Relaxed structures: B2S2Te

Sheets with different numbers of (0001) layers were taken from layered B2S2Te, stacked as in the bulk. Indices refer to the conventional cell of the ordered crystal (P-3m1). Each sheet stands free in vacuum, and its atoms and in-plane lattice relaxed.

A sheet of B2S2Te (P-3m1), 1 layer, relaxed in PBE+D3(BJ) (GPAW):
5
Lattice="3.1031 0 0 -1.5516 2.6874 0 0 0 19.4796" pbc="T T F"
S 0 1.792 6.504
B 0 0 7.247
Te 0 0 9.74
B 0 0 12.232
S 1.552 0.896 12.975

A sheet of B2S2Te (P-3m1), 2 layers, relaxed in PBE+D3(BJ) (GPAW):
10
Lattice="3.0984 0 0 -1.5492 2.6833 0 0 0 29.0346" pbc="T T F"
S 0 1.789 6.49
B 0 0 7.244
Te 0 0 9.712
B 0 0 12.243
S 1.549 0.894 12.973
S 0 1.789 16.061
B 0 0 16.791
Te 0 0 19.322
B 0 0 21.791
S 1.549 0.894 22.544

A sheet of B2S2Te (P-3m1), 3 layers, relaxed in PBE+D3(BJ) (GPAW):
15
Lattice="3.0978 0 0 -1.5489 2.6828 0 0 0 38.5895" pbc="T T F"
S 0 1.789 6.512
B 0 0 7.265
Te 0 0 9.729
B 0 0 12.259
S 1.549 0.894 12.988
S 0 1.789 16.053
B 0 0 16.792
Te 0 0 19.295
B 0 0 21.798
S 1.549 0.894 22.537
S 0 1.789 25.602
B 0 0 26.331
Te 0 0 28.86
B 0 0 31.325
S 1.549 0.894 32.078
